Relaxed surfaces of Hf3LaSr8V6O27 (P-31m)

Miller indices refer to the conventional cell with roughly a = 9.6 Å, c = 6.8 Å. A slab's termination, or an adsorbate's site, needn't be the most stable one. Unless it was free, the lattice is the bulk crystal's, which may come from another functional.

A (0001) slab (6 Hf, 2 La, 54 O, 16 Sr and 12 V atoms, net moment 0.9 μB), relaxed in r2SCAN with the first 30 atoms held:
90
Lattice="9.6331 0 0 -4.8166 8.3425 0 0 0 28.2436" pbc="T T F"
Sr 6.415 0 12.388
O 3.979 1.346 12.435
Sr 1.609 2.787 12.388
O 6.478 2.773 12.435
O -0.824 4.119 12.435
O 3.992 4.224 12.435
Sr -3.207 5.555 12.388
O 1.661 5.569 12.435
O -0.837 6.997 12.435
O 1.626 0 12.471
O -0.813 1.408 12.471
O 4.004 6.934 12.471
V 3.228 0 13.594
V -1.614 2.796 13.594
V 3.203 5.547 13.594
La 0 0 14.649
O 4.817 0 14.649
O 2.38 1.374 14.649
O 7.254 1.374 14.649
O 0 2.748 14.649
Sr 4.817 2.781 14.649
O -2.408 4.171 14.649
O 2.408 4.171 14.649
Sr 0 5.562 14.649
O 4.817 5.595 14.649
O -2.437 6.969 14.649
O 2.437 6.969 14.649
V 6.405 0 15.704
V 1.614 2.796 15.704
V -3.203 5.547 15.704
O 4.911 0 7.823
Sr 4.817 2.781 7.799
O 2.361 4.089 7.823
O -2.456 4.253 7.823
Sr 0 5.562 7.799
O 7.266 1.31 7.859
O 2.318 1.395 7.859
O 0.049 2.705 7.859
O 4.866 5.637 7.859
O -2.498 6.947 7.859
O 2.449 7.032 7.859
La 0 0 7.972
V 6.43 0 8.589
V 1.601 2.774 8.589
V -3.215 5.569 8.589
Sr 3.25 0 9.777
Sr -1.625 2.814 9.777
Sr 3.192 5.528 9.777
O 8.026 0 9.995
O 5.667 1.35 10.019
O 0.804 1.392 9.995
O 3.152 2.76 10.019
O 0.814 4.109 10.019
O 5.631 4.233 10.019
O -1.665 5.583 10.019
O -4.013 6.951 9.995
O 0.851 6.993 10.019
Hf 4.817 2.781 11.09
Hf 0 5.562 11.09
Hf 0 0 11.153
Sr 3.202 0 16.7
Sr -1.601 2.773 16.7
Sr 3.216 5.57 16.7
O 7.997 0 16.922
O 0.818 1.417 16.922
O -3.999 6.926 16.922
O 5.635 1.342 17.035
O 3.161 2.791 17.035
O 0.837 4.133 17.035
O 5.653 4.209 17.035
O -1.655 5.551 17.035
O 0.819 7 17.035
Hf 0 0 18.097
Hf 4.817 2.781 18.145
Hf 0 5.562 18.145
Sr 6.504 0 19.002
Sr 1.565 2.71 19.002
Sr -3.252 5.633 19.002
O 1.631 0 19.35
O -0.816 1.413 19.35
O 4.001 6.93 19.35
O 3.896 1.495 19.552
O 6.391 2.626 19.552
O -0.653 4.121 19.552
O 4.163 4.222 19.552
O 1.574 5.716 19.552
O -0.921 6.848 19.552
V 3.228 0 20.171
V -1.614 2.796 20.171
V 3.203 5.547 20.171

A (0001) slab (6 Hf, 2 La, 54 O, 16 Sr and 12 V atoms, net moment 0.2 μB), relaxed in r2SCAN with the first 42 atoms held:
90
Lattice="9.6331 0 0 -4.8166 8.3425 0 0 0 29.3449" pbc="T T F"
Sr 3.218 0 12.342
O 8.007 0 12.259
O 5.654 1.346 12.295
O 0.813 1.408 12.259
Sr -1.609 2.787 12.342
O 3.155 2.773 12.295
O 0.824 4.119 12.295
O 5.641 4.224 12.295
O -1.661 5.569 12.295
Sr 3.207 5.555 12.342
O -4.004 6.934 12.259
O 0.837 6.997 12.295
Hf 0 0 13.496
Hf 4.817 2.781 13.496
Hf 0 5.562 13.496
Sr 6.415 0 14.649
Sr 1.609 2.787 14.649
Sr -3.207 5.555 14.649
O 1.626 0 14.732
O 3.979 1.346 14.696
O -0.813 1.408 14.732
O 6.478 2.773 14.696
O -0.824 4.119 14.696
O 3.992 4.224 14.696
O 1.661 5.569 14.696
O 4.004 6.934 14.732
O -0.837 6.997 14.696
V 3.228 0 15.855
V -1.614 2.796 15.855
V 3.203 5.547 15.855
La 0 0 16.91
O 4.817 0 16.91
O 2.38 1.374 16.91
O 7.254 1.374 16.91
O 0 2.748 16.91
Sr 4.817 2.781 16.91
O -2.408 4.171 16.91
O 2.408 4.171 16.91
Sr 0 5.562 16.91
O 4.817 5.595 16.91
O -2.437 6.969 16.91
O 2.437 6.969 16.91
O -1.842 7.548 7.549
O 7.304 3.131 7.575
O 4.024 5.474 7.601
Sr 6.384 0.467 7.888
Sr 1.714 2.645 7.941
O 1.37 5.371 8.022
Sr -3.164 5.491 7.984
O 4.133 1.627 8.142
O -0.499 1.167 8.234
V 2.862 5.549 8.821
V 3.353 0.106 8.936
V -1.463 2.663 8.976
O 2.64 7.066 9.723
O 2.196 1.273 9.896
O 0.122 3.101 9.857
O 2.721 4.157 9.915
O 0.116 8.156 9.855
O 7.191 1.51 10.025
O -2.312 4.236 10.004
O 4.976 5.685 10.072
O -2.362 7.025 10.091
Sr 4.929 2.88 10.173
Sr -0.137 5.598 10.184
La -4.727 8.281 10.158
V 1.635 2.822 11.144
V -3.209 5.576 11.147
V 1.613 8.322 11.14
V -3.186 5.521 17.85
V 1.591 2.912 18.037
V 6.44 0.068 18.236
Sr 3.402 0.313 18.917
O -1.612 5.601 18.877
O 5.483 6.857 18.885
O 0.844 4.048 19.049
O 5.826 4.137 19.014
O 3.286 2.827 19.064
O 0.96 1.272 19.217
Sr -1.458 2.93 19.294
Sr 2.821 5.695 19.289
O 5.694 1.436 19.354
O 0.646 7.001 19.485
O 3.361 8.31 19.506
Hf 4.76 3.209 20.266
Hf -4.374 8.093 20.259
Hf -0.945 6.098 20.585
O -2.442 7.504 20.931
O 4.032 4.712 21.134
O -1.133 4.38 21.288
